Relaxed surfaces of CF (P63mc)

Miller indices refer to the conventional cell with roughly a = 2.6 Å, c = 11.4 Å. A slab's termination, or an adsorbate's site, needn't be the most stable one. Unless it was free, the lattice is the bulk crystal's, which may come from another functional.

A (0001) slab (4 C and 4 F atoms), relaxed in r2SCAN+rVV10 with the first 2 atoms held:
8
Lattice="2.5749 0 0 -1.2874 2.2299 0 0 0 21.8139" pbc="T T F"
F 0 1.487 9.73
F 0 0 12.084
F 0 0 6.513
C 0 0 7.877
C 0 1.487 8.366
C 0 0 13.448
C 1.287 0.743 13.937
F 1.287 0.743 15.301

A (0001) slab (8 C and 8 F atoms), relaxed in r2SCAN+rVV10 with the first 8 atoms held:
16
Lattice="2.5749 0 0 -1.2874 2.2299 0 0 0 32.9625" pbc="T T F"
F 0 0 12.084
C 0 0 13.45
C 1.287 0.743 13.938
F 1.287 0.743 15.304
F 0 0 17.659
C 0 0 19.024
C 0 1.487 19.512
F 0 1.487 20.878
F 0 0 6.513
C 0 0 7.877
C 0 1.487 8.366
F 0 1.487 9.73
F 0 0 23.233
C 0 0 24.596
C 1.287 0.743 25.086
F 1.287 0.743 26.449
